Relaxed surfaces of Cu2VCrO4 (P2/m)

Miller indices refer to the conventional cell with roughly a = 5.2 Å, b = 3.0 Å, c = 6.0 Å, beta = 106.7°. A slab's termination, or an adsorbate's site, needn't be the most stable one. Unless it was free, the lattice is the bulk crystal's, which may come from another functional.

A (100) slab (6 Cr, 12 Cu, 24 O and 6 V atoms), relaxed in r2SCAN with the first 16 atoms held:
48
Lattice="2.9759 0 0 0 11.8853 0 0 0 28.0429" pbc="T T F"
O 0 3.163 12.249
O 0 9.105 12.249
Cu 0 1.408 12.807
V 1.488 4.38 12.807
Cu 0 7.351 12.807
V 1.488 10.322 12.807
O 0 5.596 13.365
O 0 11.539 13.365
O 1.488 3.872 14.788
O 1.488 9.815 14.788
Cu 1.488 2.112 15.291
Cr 0 5.084 15.291
Cu 1.488 8.055 15.291
Cr 0 11.026 15.291
O 1.488 0.353 15.794
O 1.488 6.295 15.794
O 0 1.701 7.319
O 0 7.643 7.318
V 1.488 2.733 7.917
V 1.488 8.675 7.917
Cu 0 5.926 7.988
Cu 0 11.868 7.988
O 0 4.111 8.355
O 0 10.053 8.355
O 1.488 2.448 9.869
O 1.488 8.391 9.869
Cu 1.488 0.678 10.322
Cr 0 3.673 10.311
Cu 1.488 6.621 10.321
Cr 0 9.616 10.311
O 1.488 4.87 10.821
O 1.488 10.812 10.821
O 0 4.587 17.217
O 0 10.53 17.216
Cu 0 2.853 17.809
V 1.488 5.775 17.785
Cu 0 8.795 17.808
V 1.488 11.718 17.785
O 0 1.078 18.286
O 0 7.021 18.287
O 1.488 5.354 19.794
O 1.488 11.297 19.794
Cu 1.488 3.551 20.137
Cu 1.488 9.493 20.137
Cr 0 0.726 20.168
Cr 0 6.669 20.169
O 1.488 1.818 20.679
O 1.488 7.76 20.679

A (11-1) slab (10 Cr, 20 Cu, 40 O and 10 V atoms), relaxed in r2SCAN:
80
Lattice="5.9606 0 0 0.1812 11.97 0 0 0 25.4912" pbc="T T F"
O 0.066 1.752 7.347
O 3.138 7.737 7.347
O 2.987 1.732 7.374
O 6.058 7.717 7.374
Cu 0.035 0.012 7.936
V 4.511 2.723 7.91
Cr 1.53 2.88 7.902
Cu 3.106 5.996 7.934
V 1.622 8.707 7.91
Cr 4.602 8.865 7.902
Cu 6.03 5.982 7.964
Cu 3.141 11.966 7.963
O 3.055 4.174 8.271
O 5.994 4.165 8.316
O 3.104 10.149 8.316
O 0.165 10.159 8.271
O 1.49 2.512 9.763
O 4.561 8.497 9.763
O 4.525 2.506 9.865
O 1.635 8.491 9.865
V 3.038 3.776 10.242
V 0.148 9.761 10.242
Cu 1.503 0.749 10.262
Cu 4.479 0.735 10.309
Cr 5.997 3.756 10.283
Cu 1.584 6.721 10.312
Cu 4.579 6.734 10.263
Cr 3.107 9.741 10.283
O 1.535 4.959 10.779
O 4.572 5.002 10.825
O 4.606 10.944 10.779
O 1.682 10.987 10.825
O 3.05 3.289 12.203
O 5.989 3.284 12.213
O 0.16 9.274 12.203
O 3.099 9.269 12.213
Cu 2.988 1.526 12.748
Cu 5.97 1.524 12.745
V 1.544 4.517 12.746
Cr 4.525 4.517 12.746
Cu 3.079 7.51 12.746
Cu 6.061 7.509 12.743
Cr 1.635 10.502 12.746
V 4.615 10.502 12.746
O 6 5.745 13.289
O 3.06 5.751 13.278
O 3.11 11.73 13.289
O 6.131 11.735 13.278
O 4.478 4.032 14.666
O 1.554 4.075 14.712
O 1.588 10.017 14.666
O 4.625 10.06 14.712
Cu 1.505 2.314 15.179
Cu 4.47 2.3 15.228
Cr 3.053 5.279 15.208
V 6.011 5.258 15.249
Cu 1.585 8.285 15.229
Cu 4.57 8.3 15.182
V 3.122 11.243 15.249
Cr 6.123 11.264 15.208
O 1.453 0.543 15.626
O 4.524 6.528 15.626
O 4.488 0.538 15.728
O 1.599 6.523 15.728
O 3.056 4.869 17.175
O 5.994 4.861 17.22
O 3.104 10.845 17.22
O 0.166 10.855 17.175
Cu 3.019 3.053 17.527
Cu 6.09 9.038 17.528
Cr 4.448 0.17 17.589
V 1.467 0.327 17.581
Cu 5.943 3.038 17.558
Cr 1.558 6.154 17.589
V 4.538 6.312 17.581
Cu 3.054 9.022 17.555
O 2.991 1.317 18.117
O 5.912 1.298 18.145
O 3.022 7.282 18.145
O 6.063 7.302 18.117
